Relaxed structures: Pm-3m PrMg(110) on Im-3m W(110)

2 cells of PrMg(110) on 6 of W(110), with [1-10] along [1-1-1]; the film is strained by −1.0% and −1.0% in the plane and +0.8% along its normal. The learned potential PET-MAD placed the film on the substrate, for up to three pairs of terminations. DFT then relaxed up to 6 Å on each side of the interface, with the rest of the substrate held and the rest of the film rigid, and the same atoms of each slab alone.

The interface (10 Mg, 10 Pr and 36 W atoms), relaxed in r2SCAN+rVV10:
56
Lattice="-5.4713 0 0 0 -7.7376 0 0 0 38.4" pbc="T T F"
W -4.559 -6.445 6.801
W -1.823 -6.445 6.801
W -5.47 -3.866 6.801
W -2.735 -3.866 6.801
W -3.647 -1.287 6.801
W -0.911 -1.287 6.801
W -5.47 -7.736 8.952
W -2.734 -7.736 8.952
W -3.646 -5.157 8.952
W -0.911 -5.157 8.952
W -4.558 -2.578 8.952
W -1.823 -2.578 8.952
W -4.559 -6.448 11.18
W -1.824 -6.448 11.18
W -2.736 -3.869 11.18
W 0 -3.869 11.18
W -3.647 -1.29 11.18
W -0.912 -1.29 11.18
W -5.469 -7.736 13.412
W -3.65 -5.159 13.411
W -0.915 -5.159 13.414
W -4.562 -2.581 13.409
W -1.825 -2.579 13.409
W -2.735 -0.001 13.41
W -4.565 -6.451 15.646
W -1.825 -6.446 15.645
W -2.744 -3.871 15.646
W -5.466 -3.869 15.654
W -3.651 -1.286 15.657
W -0.903 -1.294 15.655
W -1.796 -2.565 17.784
W -2.775 -0.036 17.819
W -0.023 -7.716 17.866
W -0.92 -5.153 17.855
W -3.635 -5.149 17.859
W -4.55 -2.596 17.937
Mg -5.064 -4.637 20.377
Pr -2.333 -6.668 20.473
Mg -5.045 -1.055 20.492
Pr -2.333 -2.939 20.551
Pr -0.111 -6.719 23.315
Mg -2.862 -4.809 23.323
Mg -2.851 -0.911 23.287
Pr -0.096 -2.862 23.355
Pr -2.873 -6.728 26.101
Mg -0.137 -4.793 26.101
Pr -2.873 -2.859 26.101
Mg -0.137 -0.924 26.101
Pr -0.135 -6.728 28.922
Mg -2.868 -4.794 28.949
Pr -0.135 -2.859 28.922
Mg -2.868 -0.925 28.949
Pr -2.872 -6.73 31.694
Mg -0.138 -4.795 31.653
Pr -2.872 -2.861 31.694
Mg -0.138 -0.926 31.653

The strained slab of Pm-3m PrMg(110) alone (10 Mg and 10 Pr atoms), relaxed in r2SCAN+rVV10:
20
Lattice="-5.4713 0 0 0 -7.7376 0 0 0 25.6" pbc="T T F"
Mg -5.429 -4.777 7.169
Mg -5.429 -0.908 7.169
Pr -2.694 -6.712 7.412
Pr -2.694 -2.843 7.412
Pr -5.429 -6.711 9.983
Pr -5.429 -2.843 9.983
Mg -2.694 -4.777 10.086
Mg -2.694 -0.908 10.086
Pr -2.713 -6.711 12.807
Mg -5.449 -4.777 12.807
Pr -2.713 -2.842 12.807
Mg -5.449 -0.908 12.807
Pr -5.447 -6.711 15.628
Pr -5.447 -2.842 15.628
Mg -2.708 -4.777 15.655
Mg -2.708 -0.909 15.655
Pr -2.713 -6.713 18.4
Mg -5.45 -4.778 18.359
Pr -2.713 -2.845 18.4
Mg -5.45 -0.909 18.359
